Relaxed structures: F-43m TiPtGe(110) on I-42d CdSiAs2(101)

3 cells of TiPtGe(110) on 2 of CdSiAs2(101), with [001] along [010]; the film is strained by −0.6% and −1.5% in the plane and +0.9% along its normal. The learned potential PET-MAD placed the film on the substrate, for up to three pairs of terminations. DFT then relaxed up to 6 Å on each side of the interface, with the rest of the substrate held and the rest of the film rigid, and the same atoms of each slab alone.

The interface (40 As, 20 Cd, 33 Ge, 33 Pt, 20 Si and 33 Ti atoms), relaxed in r2SCAN+rVV10:
179
Lattice="5.8999 0 0 0 12.4103 0 0 0 61.44" pbc="T T F"
As 0.9 6.639 6.558
Cd 2.827 5.122 7.032
Cd 2.498 8.332 7.832
As 1.248 10.627 8.122
As 4.672 3.935 8.279
Si 0.032 5.946 8.629
As 1.67 1.82 9.042
Si 2.625 12.159 9.203
As 4.634 7.859 9.322
Si 5.855 9.783 9.925
Si 3.009 3.571 9.963
As 1.493 5.361 10.425
As 4.479 11.655 10.446
Cd 0.1 1.312 11.171
Cd 2.928 7.386 11.286
As 4.198 3.092 11.927
As 1.22 9.309 11.884
Cd 0 4.995 12.548
Cd 2.95 11.2 12.548
As 1.475 0.805 13.407
As 4.425 7.01 13.407
Si 2.95 2.593 13.846
Si 0 8.799 13.846
As 1.713 4.495 14.495
As 4.663 10.7 14.495
Si 0 0.192 15.143
Si 2.95 6.397 15.143
As 4.425 1.981 15.582
As 1.475 8.186 15.582
Cd 0 3.996 16.441
Cd 2.95 10.201 16.441
As 4.186 5.898 17.09
As 1.237 12.103 17.09
Cd 2.95 1.594 17.738
Cd 0 7.8 17.738
As 1.475 3.61 18.597
As 4.425 9.815 18.597
Si 2.95 5.398 19.036
Si 0 11.603 19.036
As 4.663 1.095 19.685
As 1.713 7.3 19.685
Si 0 2.997 20.334
Si 2.95 9.202 20.334
As 4.425 4.785 20.773
As 1.475 10.991 20.773
Cd 2.95 0.596 21.631
Cd 0 6.801 21.631
As 1.237 2.497 22.28
As 4.186 8.703 22.28
Cd 2.95 4.399 22.929
Cd 0 10.604 22.929
As 4.425 0.209 23.788
As 1.475 6.415 23.788
Si 0 1.998 24.227
Si 2.95 8.203 24.227
As 4.663 3.9 24.876
As 1.713 10.105 24.876
Si 0 5.802 25.524
Si 2.95 12.007 25.524
As 1.475 1.385 25.963
As 4.425 7.59 25.963
Cd 2.95 3.4 26.822
Cd 0 9.605 26.822
As 1.321 5.411 27.449
As 4.148 11.399 27.487
Cd 5.654 1.03 27.892
Cd 3.028 7.311 28.329
As 4.522 3.184 28.823
As 1.358 9.233 29.194
Si 0.061 5.009 29.394
Si 2.903 10.992 29.48
As 1.691 0.576 29.595
Si 2.774 2.544 30.238
As 4.743 6.753 30.408
As 1.648 4.432 31.054
Si 0.243 8.565 31.262
As 4.274 10.305 31.402
Cd 0.068 0.051 31.495
As 3.976 1.848 32.032
Cd 4.325 4.538 32.157
Pt 1.161 8.457 33.483
Pt 1.062 4.357 33.572
Ti 5.512 6.492 33.626
Ti 5.634 10.522 33.617
Ge 2.758 6.413 33.683
Ge 2.648 10.513 33.667
Ti 5.635 2.204 33.765
Pt 1.19 0.105 33.923
Ge 2.523 2.212 33.959
Ti 2.655 4.385 35.745
Ti 2.678 8.455 35.695
Ge 5.715 8.467 35.745
Ge 5.666 4.369 35.782
Pt 4.205 6.426 35.834
Pt 4.192 10.497 35.752
Ti 2.743 0.169 35.886
Ge 5.625 0.19 35.889
Pt 4.186 2.308 35.866
Pt 1.236 0.192 37.947
Ge 2.712 2.283 37.935
Ti 5.662 2.278 37.936
Pt 1.238 4.354 37.896
Ge 2.732 6.422 37.908
Ti 5.662 6.418 37.916
Pt 1.24 8.482 37.884
Ge 2.735 10.523 37.902
Ti 5.639 10.538 37.896
Ti 2.702 0.206 40.024
Ge 5.678 0.206 40.024
Pt 4.187 2.275 40.024
Ti 2.702 4.343 40.024
Ge 5.678 4.343 40.024
Pt 4.187 6.412 40.024
Ti 2.702 8.479 40.024
Ge 5.678 8.479 40.024
Pt 4.187 10.548 40.024
Pt 1.237 0.206 42.142
Ge 2.728 2.274 42.143
Ti 5.652 2.274 42.142
Pt 1.237 4.343 42.142
Ge 2.728 6.411 42.143
Ti 5.652 6.411 42.142
Pt 1.237 8.48 42.142
Ge 2.728 10.548 42.143
Ti 5.652 10.548 42.142
Ti 2.702 0.206 44.261
Ge 5.678 0.206 44.262
Pt 4.187 2.275 44.261
Ti 2.702 4.343 44.261
Ge 5.678 4.343 44.262
Pt 4.187 6.412 44.261
Ti 2.702 8.479 44.261
Ge 5.678 8.479 44.262
Pt 4.187 10.548 44.261
Pt 1.237 0.206 46.379
Ge 2.728 2.274 46.38
Ti 5.652 2.274 46.379
Pt 1.237 4.343 46.379
Ge 2.728 6.411 46.38
Ti 5.652 6.411 46.379
Pt 1.237 8.48 46.379
Ge 2.728 10.548 46.38
Ti 5.652 10.548 46.379
Ti 2.702 0.206 48.498
Ge 5.678 0.206 48.499
Pt 4.187 2.275 48.498
Ti 2.702 4.343 48.498
Ge 5.678 4.343 48.499
Pt 4.187 6.412 48.498
Ti 2.702 8.479 48.498
Ge 5.678 8.479 48.499
Pt 4.187 10.548 48.498
Pt 1.232 0.208 50.616
Ge 2.723 2.276 50.603
Ti 5.649 2.276 50.597
Pt 1.232 4.345 50.616
Ge 2.723 6.413 50.603
Ti 5.649 6.413 50.597
Pt 1.232 8.482 50.616
Ge 2.723 10.55 50.603
Ti 5.649 10.55 50.597
Ti 2.711 0.212 52.747
Ge 5.656 0.211 52.702
Pt 4.202 2.28 52.698
Ti 2.711 4.349 52.747
Ge 5.656 4.348 52.702
Pt 4.202 6.417 52.698
Ti 2.711 8.486 52.747
Ge 5.656 8.485 52.702
Pt 4.202 10.554 52.698
Pt 1.256 0.218 54.715
Pt 1.256 4.355 54.715
Pt 1.256 8.492 54.715
Ti 5.649 2.288 54.799
Ti 5.649 6.425 54.799
Ti 5.649 10.561 54.799
Ge 2.759 2.283 54.909
Ge 2.759 6.42 54.909
Ge 2.759 10.556 54.909

The strained slab of F-43m TiPtGe(110) alone (33 Ge, 33 Pt and 33 Ti atoms), relaxed in r2SCAN+rVV10:
99
Lattice="5.8999 0 0 0 12.4103 0 0 0 34.56" pbc="T T F"
Ge 2.748 2.278 6.624
Ge 2.748 6.414 6.624
Ge 2.748 10.551 6.623
Ti 5.576 2.278 6.741
Ti 5.576 6.414 6.741
Ti 5.576 10.551 6.742
Pt 1.19 0.209 6.821
Pt 1.19 4.346 6.821
Pt 1.191 8.483 6.821
Ti 2.69 0.208 8.786
Ge 5.641 0.208 8.834
Pt 4.201 2.276 8.838
Ti 2.69 4.345 8.786
Ge 5.641 4.345 8.834
Pt 4.201 6.413 8.838
Ti 2.69 8.482 8.786
Ge 5.641 8.482 8.834
Pt 4.201 10.55 8.838
Pt 1.22 0.207 10.93
Ge 2.712 2.276 10.93
Ti 5.643 2.276 10.939
Pt 1.22 4.344 10.93
Ge 2.712 6.412 10.93
Ti 5.643 6.413 10.939
Pt 1.22 8.481 10.93
Ge 2.712 10.549 10.93
Ti 5.643 10.549 10.939
Ti 2.686 0.207 13.043
Ge 5.662 0.207 13.043
Pt 4.171 2.276 13.043
Ti 2.686 4.343 13.043
Ge 5.662 4.343 13.043
Pt 4.171 6.412 13.043
Ti 2.686 8.48 13.043
Ge 5.662 8.48 13.043
Pt 4.171 10.549 13.043
Pt 1.221 0.207 15.161
Ge 2.712 2.275 15.162
Ti 5.636 2.275 15.161
Pt 1.221 4.344 15.161
Ge 2.712 6.412 15.162
Ti 5.636 6.412 15.161
Pt 1.221 8.481 15.161
Ge 2.712 10.548 15.162
Ti 5.636 10.548 15.161
Ti 2.686 0.207 17.28
Ge 5.662 0.207 17.28
Pt 4.171 2.276 17.28
Ti 2.686 4.343 17.28
Ge 5.662 4.343 17.28
Pt 4.171 6.412 17.28
Ti 2.686 8.48 17.28
Ge 5.662 8.48 17.28
Pt 4.171 10.549 17.28
Pt 1.221 0.207 19.398
Ge 2.712 2.275 19.399
Ti 5.636 2.275 19.398
Pt 1.221 4.344 19.398
Ge 2.712 6.412 19.399
Ti 5.636 6.412 19.398
Pt 1.221 8.481 19.398
Ge 2.712 10.548 19.399
Ti 5.636 10.548 19.398
Ti 2.686 0.207 21.517
Ge 5.662 0.207 21.518
Pt 4.171 2.276 21.517
Ti 2.686 4.343 21.517
Ge 5.662 4.343 21.518
Pt 4.171 6.412 21.517
Ti 2.686 8.48 21.517
Ge 5.662 8.48 21.518
Pt 4.171 10.549 21.517
Pt 1.216 0.209 23.635
Ge 2.708 2.277 23.622
Ti 5.633 2.277 23.616
Pt 1.216 4.346 23.635
Ge 2.708 6.414 23.622
Ti 5.633 6.414 23.616
Pt 1.216 8.483 23.635
Ge 2.708 10.55 23.622
Ti 5.633 10.551 23.616
Ge 5.64 0.212 25.721
Pt 4.187 2.281 25.717
Ge 5.64 4.349 25.721
Pt 4.187 6.418 25.717
Ge 5.64 8.486 25.721
Pt 4.187 10.555 25.717
Ti 2.695 0.213 25.766
Ti 2.695 4.35 25.766
Ti 2.695 8.486 25.766
Pt 1.24 0.219 27.734
Pt 1.24 4.356 27.734
Pt 1.24 8.493 27.734
Ti 5.633 2.289 27.818
Ti 5.633 6.426 27.818
Ti 5.633 10.562 27.818
Ge 2.743 2.284 27.928
Ge 2.743 6.42 27.928
Ge 2.743 10.557 27.928
